Relaxed surfaces of ScGaLi6N4 (I213)

Miller indices refer to the conventional cell with roughly a = 9.8 Å. A slab's termination, or an adsorbate's site, needn't be the most stable one. Unless it was free, the lattice is the bulk crystal's, which may come from another functional.

A (111) slab (16 Ga, 96 Li, 64 N and 16 Sc atoms), relaxed in r2SCAN with the first 96 atoms held:
192
Lattice="13.8214 0 0 6.9107 11.9697 0 0 0 25.0977" pbc="T T F"
Li 1.785 0.8 10.336
Li 8.536 1.123 10.271
Li 12.236 1.146 10.336
Li 3.615 4.016 10.271
Sc 6.911 3.99 10.346
Li 8.581 6.831 10.271
Li 6.711 10.024 10.336
Sc 5.117 1.036 10.454
Sc 10.366 3.914 10.454
Li 13.662 3.852 10.503
Sc 5.249 7.021 10.454
Li 17.476 9.905 10.503
Li 10.327 10.182 10.503
Li 11.952 6.946 10.597
Li 15.652 6.877 10.597
Li 13.861 10.116 10.597
N 15.549 4.79 10.992
N 10.195 8.079 10.992
N 15.72 11.071 10.992
N 3.419 2.016 11.147
N 6.842 2.035 11.076
N 10.366 1.953 11.147
N 8.638 4.908 11.076
N 5.252 5.027 11.076
N 6.947 8.001 11.147
N 13.821 7.98 11.087
N 12.025 4.948 11.188
N 17.345 7.94 11.188
N 12.094 11.051 11.188
N 13.993 1.896 11.272
N 8.467 10.873 11.272
N 19.004 11.17 11.272
Li 13.834 5.872 11.525
Li 11.989 9.023 11.525
Li 15.641 9.045 11.525
Ga 10.366 0.11 11.799
Li 7.204 0.155 11.835
Ga 1.823 2.937 11.799
Li 3.443 5.653 11.835
Li 10.085 6.162 11.835
Ga 8.543 8.922 11.799
Ga 0 0 11.954
Li 3.162 0.049 11.984
Li 8.547 2.721 12.005
Li 12.198 2.713 11.984
Li 4.994 3.208 12.005
Li 7.192 6.041 12.005
Li 5.372 9.207 11.984
Li 15.446 5.113 13.093
Li 10.526 8.006 13.093
Li 15.492 10.821 13.093
Li 6.711 2.044 13.157
Li 8.696 4.79 13.157
Li 5.325 5.135 13.157
Sc 13.821 7.98 13.167
Li 3.655 1.925 13.325
Li 10.327 2.202 13.325
Sc 12.028 5.026 13.275
Li 6.751 7.842 13.325
Sc 17.277 7.903 13.275
Sc 12.16 11.01 13.275
Li 13.861 2.136 13.418
Li 8.741 10.867 13.418
Li 18.862 10.936 13.418
N 10.195 0.099 13.814
N 1.899 3.091 13.814
N 8.638 8.78 13.814
N 0 0 13.909
N 13.753 6.024 13.897
N 15.549 8.898 13.897
N 12.162 9.017 13.897
N 6.947 0.021 13.968
N 12.094 3.072 14.009
N 3.455 5.943 13.968
N 10.329 6.006 13.968
N 18.936 8.938 14.009
N 10.435 11.93 14.009
N 8.467 2.894 14.093
N 5.183 3.19 14.093
N 7.082 5.886 14.093
Li 11.989 1.043 14.347
Li 1.819 1.065 14.347
Li 6.923 9.862 14.347
Ga 8.543 0.942 14.62
Ga 3.455 4.1 14.62
Ga 8.734 6.927 14.62
Li 14.115 4.145 14.656
Li 10.353 9.643 14.656
Li 16.996 10.152 14.656
Li 5.372 1.227 14.806
Ga 6.911 3.99 14.776
Li 10.072 4.039 14.806
Li 5.287 6.703 14.806
Li 15.458 6.711 14.826
Li 11.904 7.197 14.826
Li 14.102 10.031 14.826
Li 15.563 3.073 7.399
Li 8.702 8.925 7.399
Li 17.2 11.941 7.399
Sc 0 0 7.463
Sc 12.168 3.074 7.576
Li 10.518 6.033 7.643
Li 13.718 6.06 7.581
Li 17.159 6.092 7.643
Li 15.535 8.85 7.581
Li 12.211 9.029 7.581
Sc 18.896 9.001 7.576
Li 13.788 11.814 7.643
Sc 10.4 11.864 7.576
Li 8.648 2.896 7.661
Li 5.095 3.033 7.661
Li 6.99 6.041 7.661
N 1.72 0.831 8.174
N 8.647 0.777 8.233
N 12.242 1.074 8.174
N 3.261 4.093 8.233
N 8.825 7.099 8.233
N 6.77 10.065 8.174
N 5.053 0.874 8.331
N 10.538 3.939 8.331
N 6.911 3.99 8.288
N 13.817 4.013 8.289
N 5.141 7.157 8.331
N 10.388 9.967 8.289
N 17.259 9.96 8.289
N 15.369 6.896 8.466
N 12.109 7.182 8.466
N 13.987 9.862 8.466
Li 6.929 1.897 8.658
Li 5.089 5.021 8.658
Li 8.715 5.052 8.658
Li 10.313 1.692 8.959
Li 3.219 2.192 8.959
Ga 15.491 4.929 8.998
Li 7.2 8.085 8.959
Ga 10.344 8.059 8.998
Ga 15.629 10.951 8.998
Li 14.129 2.074 9.126
Li 12.237 5.223 9.134
Li 17.001 7.986 9.134
Li 8.553 10.666 9.126
Li 12.226 10.73 9.134
Li 18.782 11.199 9.126
Ga 13.821 7.98 9.151
Li 10.569 0.123 15.947
Li 1.733 2.755 15.947
Li 8.43 9.092 15.947
Sc 0 0 16.027
Li 13.412 5.871 15.971
Li 15.853 8.68 15.971
Li 12.2 9.389 15.971
Li 6.694 0.066 16.143
Sc 12.133 3.016 16.133
Li 10.418 5.764 16.143
Li 3.621 6.14 16.143
Sc 18.964 9 16.133
Sc 10.367 11.924 16.133
Li 8.634 2.917 16.245
Li 5.12 3.034 16.245
Li 6.978 6.018 16.245
N 8.62 0.771 16.636
N 3.268 4.119 16.636
N 8.844 7.08 16.636
N 6.911 3.99 16.723
N 1.722 0.935 16.755
N 12.151 1.024 16.755
N 13.863 4.043 16.812
N 10.391 9.912 16.812
N 6.859 10.011 16.755
N 17.21 9.984 16.812
N 5.075 0.96 16.85
N 10.453 3.915 16.85
N 15.395 6.916 16.939
N 5.204 7.095 16.85
N 12.114 7.148 16.939
N 13.955 9.875 16.939
Ga 15.456 4.981 17.096
Ga 10.407 8.064 17.096
Ga 15.601 10.895 17.096
Ga 13.821 7.98 17.24
Li 6.765 2.037 17.43
Li 8.675 4.84 17.43
Li 5.292 5.092 17.43
Li 10.273 1.884 17.535
Li 3.406 2.131 17.535
Li 7.053 7.955 17.535
Li 14.101 2.074 17.681
Li 8.567 10.69 17.681
Li 18.796 11.175 17.681
Li 11.975 5.103 17.776
Li 17.236 7.819 17.776
Li 12.253 11.017 17.776

A (100) slab (12 Ga, 72 Li, 48 N and 12 Sc atoms), relaxed in r2SCAN with the first 56 atoms held:
144
Lattice="9.7732 0 0 0 9.7732 0 0 0 29.5598" pbc="T T F"
N 4.887 7.33 12.095
N 0 2.443 12.24
N 2.346 0 12.337
N 7.088 0 12.337
N 2.685 4.887 12.337
N 7.427 4.887 12.337
N 0 7.33 12.434
N 4.887 2.443 12.579
Li 8.564 1.153 13.345
Li 1.209 3.733 13.345
Li 5.965 5.983 13.286
Li 3.808 8.677 13.286
Li 3.451 1.209 13.627
Ga 6.041 1.154 13.626
Ga 3.732 3.732 13.626
Li 6.322 3.677 13.627
Sc 8.598 6.062 13.605
Li 3.733 6.322 13.571
Li 6.04 8.338 13.571
Sc 1.175 8.598 13.605
Li 1.097 1.494 13.701
Li 8.677 3.393 13.701
Li 1.494 5.965 13.683
Li 8.279 8.695 13.683
N 4.912 0.026 14.754
N 9.747 0.026 14.806
N 7.33 2.201 14.78
N 2.443 2.685 14.78
N 0.026 4.861 14.806
N 4.861 4.861 14.754
N 7.33 7.233 14.78
N 2.443 7.427 14.78
Li 1.435 1.209 15.933
Ga 8.619 1.154 15.934
Li 3.79 1.494 15.859
Li 5.983 3.393 15.859
Ga 1.154 3.732 15.934
Li 8.338 3.677 15.933
Li 3.393 5.965 15.877
Li 6.381 8.695 15.877
Sc 6.062 6.062 15.955
Li 1.153 6.322 15.989
Li 8.62 8.338 15.989
Sc 3.712 8.598 15.955
Li 6.096 1.153 16.215
Li 3.677 3.733 16.215
Li 8.695 5.983 16.274
Li 1.079 8.677 16.274
N 0 2.443 16.981
N 4.887 7.33 17.126
N 2.54 0 17.223
N 7.572 0 17.223
N 2.201 4.887 17.223
N 7.233 4.887 17.223
N 4.887 2.443 17.32
N 0 7.33 17.465
Li 8.515 8.674 6.562
Li 1.527 8.174 6.705
Li 6.295 1.322 6.858
N 2.592 9.477 7.494
N 7.493 0.092 7.66
N 9.658 7.575 7.766
N 5.089 2.469 7.895
Li 5.93 9.001 8.271
Li 0.925 9.547 8.391
Sc 3.562 1.104 8.498
Sc 6.249 3.836 8.649
Li 8.457 1.435 8.742
Li 3.444 5.853 8.696
Li 8.354 6.288 8.684
Li 0.972 3.503 8.846
Li 3.304 8.396 8.807
Li 3.773 3.541 8.885
Ga 8.405 8.759 8.936
Ga 0.923 6.573 8.965
Li 6.141 1.27 9.288
Li 5.554 6.89 9.391
N 4.872 5.037 9.744
N 2.404 2.489 9.786
N 0.071 5.1 9.814
N 4.758 9.538 9.794
N 7.384 2.721 9.885
N 2.485 7.023 9.939
N 9.586 0.046 10.04
N 7.272 7.522 9.951
Li 1.09 8.408 10.942
Sc 1.188 1.24 11.012
Sc 8.676 3.806 11.026
Li 1.604 3.914 10.955
Li 8.655 6.467 11.001
Li 3.453 8.553 11.037
Li 8.113 1.198 11.07
Ga 3.767 6.001 11.124
Li 6.38 5.966 11.096
Ga 6.013 8.72 11.058
Li 3.753 3.361 11.166
Li 4.094 1.023 11.328
Li 6.139 3.347 11.367
Li 1.234 6.101 11.403
Li 8.572 8.719 11.434
Li 6.088 8.719 18.126
Li 0.793 1.023 18.232
Li 8.521 3.347 18.193
Li 3.652 6.101 18.157
Li 1.133 3.361 18.394
Ga 1.119 6.001 18.436
Sc 3.699 1.24 18.548
Li 6.547 1.198 18.49
Sc 5.984 3.806 18.534
Li 8.28 5.966 18.464
Li 1.433 8.553 18.523
Ga 8.647 8.72 18.502
Li 3.282 3.914 18.604
Li 6.005 6.467 18.559
Li 3.796 8.408 18.617
N 5.073 0.046 19.52
N 2.401 7.023 19.621
N 7.388 7.522 19.609
N 7.276 2.721 19.675
N 4.816 5.1 19.745
N 2.482 2.489 19.773
N 0.014 5.037 19.816
N 0.129 9.538 19.766
Li 9.106 6.89 20.169
Li 8.519 1.27 20.272
Ga 3.963 6.573 20.595
Ga 6.255 8.759 20.624
Li 1.114 3.541 20.675
Li 3.914 3.503 20.714
Li 6.203 1.435 20.818
Li 1.583 8.396 20.753
Sc 8.411 3.836 20.911
Li 1.442 5.853 20.863
Li 6.306 6.288 20.876
Sc 1.324 1.104 21.061
Li 3.962 9.547 21.168
Li 8.73 9.001 21.289
N 9.571 2.469 21.664
N 5.002 7.575 21.794
N 7.167 0.092 21.9
N 2.294 9.477 22.066
Li 8.365 1.322 22.702
Li 3.36 8.174 22.855
Li 6.145 8.674 22.998

A (110) slab (8 Ga, 48 Li, 32 N and 8 Sc atoms), relaxed in r2SCAN with the first 42 atoms held:
96
Lattice="8.4639 0 0 -2.8213 7.9798 0 0 0 27.4586" pbc="T T F"
N 0.056 3.072 11.076
N 5.699 4.948 11.145
Sc -0.678 5.026 11.143
N 2.961 7.18 11.076
Li 0.393 1.043 11.181
Li 5.107 6.946 11.219
Li 0.873 7.197 11.266
Li 1.96 0.026 12.644
Li 2.193 5.915 12.605
N 2.877 3.95 12.736
Ga 6.309 0.11 12.804
Li 3.524 1.663 12.817
N 5.658 1.953 12.804
Li -0.629 2.202 12.844
Sc 4.964 3.914 12.804
N 0.015 6.006 12.841
N 8.324 0.099 12.975
Li 0.852 4.039 13.098
Li -2.119 6.162 13.085
Li 2.286 2.888 14.429
Li 3.215 5.055 14.44
Ga 0.666 6.927 14.436
N 2.682 7.081 14.361
N 2.682 0.8 14.532
Li -0.796 4.79 14.475
N 5.587 4.908 14.532
Ga 0.666 0.942 14.627
Li 4.782 1.123 14.634
Li 6.516 2.721 14.623
Li 4.782 6.831 14.589
N 0.14 2.894 14.703
Li 6.345 0.155 15.966
Li -1.948 6.041 15.979
N 0.14 5.886 16.088
N 0.015 0.021 16.223
Li 3.215 1.882 16.247
Li 2.286 6.126 16.22
N 5.587 2.035 16.328
Ga 0.822 3.99 16.26
N 2.776 3.99 16.26
Sc 4.856 3.99 16.26
Li -0.629 7.842 16.419
Li 0.829 1.363 6.958
Li 4.867 0.831 7.414
Li -0.876 5.157 7.545
N 2.765 0.938 7.627
N -0.123 3.091 7.553
Li 0.919 6.978 7.599
Li 5.095 7.017 7.554
Li 2.043 2.913 7.659
N 5.556 4.819 7.776
Ga 6.512 3.113 7.863
N 2.989 6.904 7.859
Ga 3.705 5.15 8.018
Li 3.706 2.041 8.965
Li 0.647 4.175 9.005
N 5.738 1.889 9.15
Li -0.304 1.961 9.212
Sc 2.015 0.033 9.277
N 2.839 4.026 9.264
Ga 6.465 0.02 9.379
Li 6.128 5.888 9.372
N -0.088 6.027 9.359
N 5.577 7.934 9.382
Li 1.927 6.081 9.51
Li 4.979 3.818 9.654
Li 4.801 1.159 10.933
Li 6.561 2.66 10.942
Li 3.648 5.257 10.919
N 2.748 1.051 11.009
Sc 2.139 3.027 10.993
Li 7.65 2.037 16.466
Li 0.868 1.209 17.791
Li -0.826 5.208 17.779
Li 0.86 6.801 17.846
N 5.604 5.068 17.928
N 2.868 0.858 18.04
N 0.14 3.206 17.992
Li 3.192 5.073 18.009
N 2.885 7.078 17.992
Sc 4.965 7.065 17.974
Sc 4.983 1.069 18.131
Li 2.435 2.825 18.224
Li 6.544 3.253 18.232
Li 4.71 4.009 19.31
Ga 0.914 4.337 19.385
Li -0.527 2.023 19.506
N 0.18 0.082 19.599
N 0.048 6.015 19.577
N 5.689 2.148 19.735
N 2.733 4.113 19.736
Sc -0.629 7.957 19.724
Li -1.942 5.687 19.779
Li 2.287 6.21 19.79
Li 6.716 0.498 20.329
Li 3.911 2.661 20.606

A (211) slab (12 Ga, 72 Li, 48 N and 12 Sc atoms), relaxed in r2SCAN with the first 55 atoms held:
144
Lattice="8.4639 0 0 0 13.8214 0 0 0 26.8624" pbc="T T F"
Li 6.495 1.832 11.433
Li 6.516 12.002 11.44
Li 1.96 5.126 11.56
N 0.14 11.923 11.613
Li 2.286 12.196 11.607
Sc 2.143 1.794 11.75
Ga 6.309 5.278 11.656
Li 2.286 8.496 11.675
N 0.056 1.728 11.791
N 8.324 5.354 11.81
Li 6.516 8.449 11.927
N 0.14 8.638 11.909
Sc 4.964 0 12.633
Li 5.014 3.296 12.571
N 2.877 0.069 12.669
N 2.836 3.492 12.73
Li 4.782 7.071 12.735
Ga 0.822 10.366 12.709
N 2.776 10.366 12.709
Sc 4.856 10.366 12.709
N 2.682 6.74 12.808
Ga 0.666 6.911 12.819
Li 0.852 13.528 12.758
Li 0.703 3.749 12.864
N 5.503 5.183 13.509
Li 7.668 12.151 13.509
N 5.587 12.094 13.627
N 5.699 1.659 13.667
Sc 7.786 1.662 13.745
Ga 3.488 5.088 13.651
N 5.587 8.707 13.746
Li 7.603 5.08 13.832
Li 3.215 8.534 13.752
Li 3.215 12.185 13.774
Li 3.674 1.917 13.936
Li 7.668 8.781 13.855
Li 6.345 6.898 14.372
Li 2.193 0.199 14.634
Li 6.036 3.468 14.591
N 0.14 10.537 14.605
N 8.408 3.387 14.744
N 0.015 6.911 14.662
N 0.015 13.785 14.725
Li 2.025 3.256 14.753
Li 2.286 10.406 14.845
Li 6.516 10.647 14.76
Li 2.193 6.871 14.911
Li 6.345 13.54 14.881
Li 0.873 5.091 15.43
Li 0.852 8.743 15.422
Li 4.782 12.037 15.55
N 2.961 5.012 15.603
Li 5.107 5.286 15.597
Ga 0.666 12.189 15.646
Li 5.107 1.586 15.665
Li 5.286 0.487 6.854
Li 5.569 6.75 6.961
Li 7.983 5.209 7.604
Li 7.677 12.169 7.624
Li 7.959 1.73 7.676
Sc 7.926 8.694 7.683
N 6.041 5.161 7.805
Ga 3.744 12.217 7.824
N 6.002 8.479 7.88
N 5.583 12.462 7.883
N 6.023 1.75 8.016
Li 6.193 10.541 8.502
Ga 6.491 3.526 8.648
Sc 2.268 6.904 8.608
Li 2.078 10.161 8.552
Li 1.85 0.208 8.727
N 0.115 3.469 8.694
Sc 2.123 3.459 8.657
N 0.249 7.057 8.669
N 0.022 10.4 8.679
Li 6.653 6.671 8.884
N 8.384 13.65 8.876
Ga 6.437 0.138 8.973
Li 4.846 5.253 9.37
N 2.718 12.088 9.45
Li 4.739 1.985 9.564
N 2.701 5.193 9.643
N 2.683 1.827 9.714
N 2.857 8.508 9.68
Sc 4.985 8.535 9.681
Ga 0.633 11.985 9.667
Li 0.433 1.69 9.774
Li 0.497 5.275 9.765
Li 4.938 12.019 9.935
Li 0.859 8.733 9.952
Li 3.576 0.058 10.325
N 5.791 3.636 10.615
Li 3.292 10.343 10.573
Li 7.862 7.098 10.719
Li 7.595 10.137 10.658
N 5.533 10.286 10.709
N 5.693 13.779 10.721
Li 3.727 3.786 10.809
N 5.673 6.913 10.768
Li 7.916 3.517 10.855
Li 3.545 6.625 10.918
Li 7.893 13.797 10.99
N 2.671 12.329 15.655
Li 0.861 1.592 15.849
N 2.96 1.703 15.827
N 2.867 8.644 15.793
Sc 4.913 8.733 15.813
N 5.601 3.44 16.643
Li 7.971 10.181 16.574
Li 7.734 0.244 16.707
Sc 7.677 3.452 16.687
Li 3.583 6.536 16.743
Sc 7.795 6.912 16.675
Ga 3.318 -0.001 16.796
Ga 3.663 3.414 16.773
N 5.664 7.051 16.847
N 5.707 10.416 16.852
Li 3.011 10.965 16.948
N 5.506 13.645 16.886
Ga 6.49 12.066 17.313
Li 1.938 5.107 17.505
N 8.344 12.135 17.46
N 0.085 8.6 17.606
Li 1.936 1.85 17.703
N 8.367 1.799 17.671
N 8.338 5.178 17.659
Li 6.264 1.694 17.794
Li 6.107 5.134 17.782
Sc 2.161 8.554 17.849
Li 6.669 8.886 17.89
Li 0.747 0.03 18.432
N 2.738 3.481 18.482
Li 4.528 10.345 18.515
Li 0.685 10.594 18.525
N 2.774 6.719 18.607
Li 4.607 7.17 18.57
N 2.85 0.168 18.659
Li 0.721 3.47 18.744
N 2.687 10.353 18.714
Li 4.692 13.604 18.718
Li 0.769 6.528 18.91
Li 2.565 12.171 19.243
Li 3.139 5.047 19.439
Li 3.145 1.9 19.489
